Relaxed crystal structures

BiMg7AlTe7 (R3m), relaxed in r2SCAN+rVV10:
{"group": "R3m", "cell": {"a": 9.113, "c": 22.151}, "sites": [["Bi", "3a", 0, 0, 0.002], ["Al", "3a", 0, 0, 0.1221], ["Te", "3a", 0, 0, 0.5081], ["Mg", "3a", 0, 0, 0.6338], ["Te", "9b", 0.5004, 0.4996, 0.0074], ["Mg", "9b", 0.4989, 0.5011, 0.1319], ["Te", "9b", 0.842, 0.158, 0.1716], ["Mg", "9b", 0.1692, 0.8308, 0.9668]]}

Bi2Mg15Te12 (R-3), relaxed in r2SCAN+rVV10:
{"group": "R-3", "cell": {"a": 12.287, "c": 21.639}, "sites": [["Bi", "6c", 0, 0, 0.257], ["Mg", "3a", 0, 0, 0], ["Mg", "6c", 0, 0, 0.3909], ["Mg", "18f", 0.0175, 0.2491, 0.3033], ["Mg", "18f", 0.973, 0.7676, 0.2003], ["Te", "18f", 0.0956, 0.247, 0.4248], ["Te", "18f", 0.9072, 0.7675, 0.0781]]}

Bi2Mg4Al8Te13 (I-4), relaxed in r2SCAN+rVV10:
{"group": "I-4", "cell": {"a": 9.746, "c": 18.315}, "sites": [["Te", "2a", 0, 0, 0], ["Bi", "4e", 0, 0, 0.3285], ["Mg", "8g", 0.2077, 0.1003, 0.0879], ["Al", "8g", 0.192, 0.1056, 0.4203], ["Al", "8g", 0.2126, 0.103, 0.7546], ["Te", "8g", 0.4188, 0.1919, 0.9956], ["Te", "8g", 0.3859, 0.1866, 0.3291], ["Te", "8g", 0.4076, 0.1818, 0.6639]]}

Ca4Bi2Al8Te13 (I-4), relaxed in r2SCAN+rVV10:
{"group": "I-4", "cell": {"a": 9.87, "c": 18.811}, "sites": [["Te", "2a", 0, 0, 0], ["Bi", "4e", 0, 0, 0.3099], ["Ca", "8g", 0.2898, 0.9208, 0.9876], ["Al", "8g", 0.1737, 0.0993, 0.4049], ["Al", "8g", 0.2166, 0.1067, 0.7658], ["Te", "8g", 0.4116, 0.2214, 1.0041], ["Te", "8g", 0.3886, 0.1979, 0.3443], ["Te", "8g", 0.3849, 0.2052, 0.6725]]}

BiMg3Al5Te9 (P1), relaxed in r2SCAN+rVV10:
{"group": "P1", "cell": {"a": 7.519, "b": 7.545, "c": 11.527, "alpha": 70.18, "beta": 109.34, "gamma": 99.87}, "sites": [["Te", "1a", 0, 0, 0], ["Bi", "1a", 0.49, 0.4933, 0.4965], ["Mg", "1a", 0.2948, 0.1292, 0.1857], ["Mg", "1a", 0.9842, 0.604, 0.0854], ["Mg", "1a", 0.0745, 0.1288, 0.7618], ["Al", "1a", 0.6727, 0.1222, 0.9659], ["Al", "1a", 0.7732, 0.614, 0.6782], ["Al", "1a", 0.4782, 0.1041, 0.5804], ["Al", "1a", 0.5772, 0.6319, 0.2666], ["Al", "1a", 0.1606, 0.6291, 0.478], ["Te", "1a", 0.3256, 0.5162, 0.0862], ["Te", "1a", 0.6826, 0.492, 0.8961], ["Te", "1a", 0.4108, 0.9698, 0.8053], ["Te", "1a", 0.6317, 0.0042, 0.1995], ["Te", "1a", 0.7898, -0.0133, 0.5831], ["Te", "1a", 0.1824, 0.0006, 0.4099], ["Te", "1a", 0.8948, 0.4758, 0.3183], ["Te", "1a", 0.1118, 0.5194, 0.7089]]}

BiMg4Al5Te10 (P1), relaxed in r2SCAN+rVV10:
{"group": "P1", "cell": {"a": 7.557, "b": 7.559, "c": 11.532, "alpha": 96.22, "beta": 90.28, "gamma": 99.4}, "sites": [["Bi", "1a", -0.0084, -0.0069, -0.0033], ["Te", "1a", 0.5516, 0.2756, 0.104], ["Te", "1a", 0.0703, 0.5275, 0.1802], ["Te", "1a", 0.6562, 0.7936, 0.2587], ["Te", "1a", 0.1838, 0.1028, 0.3625], ["Te", "1a", 0.7073, 0.3855, 0.4427], ["Te", "1a", 0.2903, 0.652, 0.5561], ["Te", "1a", 0.794, 0.9243, 0.6483], ["Te", "1a", 0.3619, 0.1638, 0.7115], ["Te", "1a", 0.9186, 0.452, 0.8226], ["Te", "1a", 0.4469, 0.7444, 0.8991], ["Al", "1a", 0.2106, 0.2284, 0.1538], ["Al", "1a", 0.3858, 0.3386, 0.5233], ["Al", "1a", 0.0311, 0.1313, 0.7843], ["Al", "1a", 0.1253, 0.6744, 0.9848], ["Al", "1a", 0.6388, 0.9495, 0.0716], ["Mg", "1a", 0.3108, 0.7618, 0.3356], ["Mg", "1a", 0.817, 0.0555, 0.432], ["Mg", "1a", 0.9313, 0.6061, 0.6069], ["Mg", "1a", 0.551, 0.4045, 0.8874]]}

BiMg2HgAl5Te9 (P1), relaxed in r2SCAN+rVV10:
{"group": "P1", "cell": {"a": 7.511, "b": 7.55, "c": 11.531, "alpha": 70.13, "beta": 109.38, "gamma": 99.82}, "sites": [["Te", "1a", 0, 0, 0], ["Bi", "1a", 0.4916, 0.4967, 0.4958], ["Mg", "1a", 0.2936, 0.1319, 0.1832], ["Mg", "1a", 0.9849, 0.6055, 0.0855], ["Hg", "1a", 0.0739, 0.1381, 0.7523], ["Al", "1a", 0.6744, 0.1241, 0.9646], ["Al", "1a", 0.7753, 0.6166, 0.6777], ["Al", "1a", 0.4781, 0.1079, 0.5789], ["Al", "1a", 0.5782, 0.6345, 0.2657], ["Al", "1a", 0.1621, 0.6337, 0.477], ["Te", "1a", 0.3265, 0.5188, 0.0854], ["Te", "1a", 0.6839, 0.4941, 0.8951], ["Te", "1a", 0.4141, 0.9686, 0.8045], ["Te", "1a", 0.6308, 0.0066, 0.1977], ["Te", "1a", 0.7864, 0.9891, 0.5762], ["Te", "1a", 0.1821, 0.0049, 0.4082], ["Te", "1a", 0.8964, 0.4774, 0.3192], ["Te", "1a", 0.1184, 0.5293, 0.7095]]}

BiMg3Al5Te9 (P1), relaxed in r2SCAN+rVV10:
{"group": "P1", "cell": {"a": 7.518, "b": 8.725, "c": 9.701, "alpha": 76.64, "beta": 74.89, "gamma": 73.71}, "sites": [["Bi", "1a", -0.0127, -0.0064, 0.0088], ["Te", "1a", 0.3954, 0.0803, 0.1987], ["Te", "1a", 0.807, 0.2001, 0.3978], ["Te", "1a", 0.1918, 0.3081, 0.6215], ["Te", "1a", 0.5779, 0.3996, 0.7851], ["Te", "1a", 0.0192, 0.5012, 0.9883], ["Te", "1a", 0.3845, 0.6211, 0.2173], ["Te", "1a", 0.7816, 0.6846, 0.4017], ["Te", "1a", 0.2373, 0.785, 0.6018], ["Te", "1a", 0.5833, 0.9123, 0.7968], ["Al", "1a", 0.0547, 0.2099, 0.143], ["Al", "1a", 0.8595, 0.3924, 0.5557], ["Al", "1a", 0.05, 0.6796, 0.1635], ["Al", "1a", 0.2277, -0.0022, 0.741], ["Al", "1a", 0.6352, 0.1113, 0.9471], ["Mg", "1a", 0.4288, 0.3044, 0.3467], ["Mg", "1a", 0.6382, 0.591, 0.9586], ["Mg", "1a", 0.8871, 0.8763, 0.55]]}

BiMg3Al5Te9 (P1), relaxed in r2SCAN:
{"group": "P1", "cell": {"a": 7.565, "b": 8.781, "c": 9.773, "alpha": 76.68, "beta": 74.88, "gamma": 73.83}, "sites": [["Bi", "1a", -0.0125, -0.0064, 0.0093], ["Te", "1a", 0.395, 0.0842, 0.1956], ["Te", "1a", 0.8081, 0.2002, 0.3978], ["Te", "1a", 0.1937, 0.3051, 0.6195], ["Te", "1a", 0.5843, 0.3973, 0.7847], ["Te", "1a", 0.0155, 0.501, 0.992], ["Te", "1a", 0.3843, 0.6192, 0.215], ["Te", "1a", 0.7872, 0.6826, 0.4036], ["Te", "1a", 0.2343, 0.7865, 0.6049], ["Te", "1a", 0.5831, 0.9125, 0.7974], ["Al", "1a", 0.0539, 0.2099, 0.1434], ["Al", "1a", 0.8627, 0.3909, 0.5551], ["Al", "1a", 0.05, 0.6798, 0.1638], ["Al", "1a", 0.2281, -0.0024, 0.7422], ["Al", "1a", 0.637, 0.1105, 0.9464], ["Mg", "1a", 0.4305, 0.3044, 0.3459], ["Mg", "1a", 0.638, 0.5915, 0.9578], ["Mg", "1a", 0.887, 0.8779, 0.5513]]}

BiMg3Al5Te9 (P1), relaxed in r2SCAN+rVV10:
{"group": "P1", "cell": {"a": 9.81, "b": 9.66, "c": 6.142, "alpha": 90.04, "beta": 90.03, "gamma": 90.49}, "sites": [["Bi", "1a", -0.0001, 0.003, -0.0005], ["Te", "1a", 0.507, 0.5066, 0.5128], ["Al", "1a", 0.2007, 0.1022, 0.2657], ["Al", "1a", 0.8006, 0.8979, 0.2588], ["Al", "1a", 0.0991, 0.7978, 0.7423], ["Al", "1a", 0.8995, 0.2006, 0.7254], ["Al", "1a", 0.7083, 0.6042, 0.7576], ["Mg", "1a", 0.2911, 0.393, 0.7684], ["Mg", "1a", 0.6064, 0.2957, 0.2404], ["Mg", "1a", 0.3922, 0.7098, 0.2371], ["Te", "1a", 0.3973, 0.1785, 1.0079], ["Te", "1a", 0.6092, 0.8095, 0.988], ["Te", "1a", 0.1758, 0.6032, 0.0053], ["Te", "1a", 0.817, 0.4037, -0.0166], ["Te", "1a", 0.904, 0.687, 0.4847], ["Te", "1a", 0.0877, 0.3108, 0.4718], ["Te", "1a", 0.6923, 0.0851, 0.5177], ["Te", "1a", 0.3022, 0.9121, 0.5254]]}

BiMg3Al5Te9 (Pm), relaxed in r2SCAN+rVV10:
{"group": "Pm", "cell": {"a": 7.445, "b": 4.29, "c": 17.656, "beta": 90.1}, "sites": [["Te", "1a", 0, 0, 0], ["Te", "1b", 0.4998, 0.5, 0.0005], ["Al", "1a", 0.3336, 0, 0.0648], ["Al", "1b", 0.8331, 0.5, 0.0647], ["Te", "1a", 0.333, 0, 0.2079], ["Te", "1b", 0.8345, 0.5, 0.208], ["Mg", "1a", 0.6657, 0, 0.2928], ["Mg", "1b", 0.1685, 0.5, 0.2934], ["Te", "1a", -0.0004, 0, 0.3803], ["Te", "1b", 0.5019, 0.5, 0.3802], ["Al", "1a", 0.0127, 0, 0.5225], ["Al", "1b", 0.4969, 0.5, 0.5232], ["Bi", "1a", 0.3408, 0, 0.5903], ["Te", "1b", 0.8355, 0.5, 0.5805], ["Al", "1a", 0.3417, 0, 0.7458], ["Mg", "1b", 0.8287, 0.5, 0.7424], ["Te", "1a", 0.6592, 0, 0.8057], ["Te", "1b", 0.1759, 0.5, 0.8014]]}
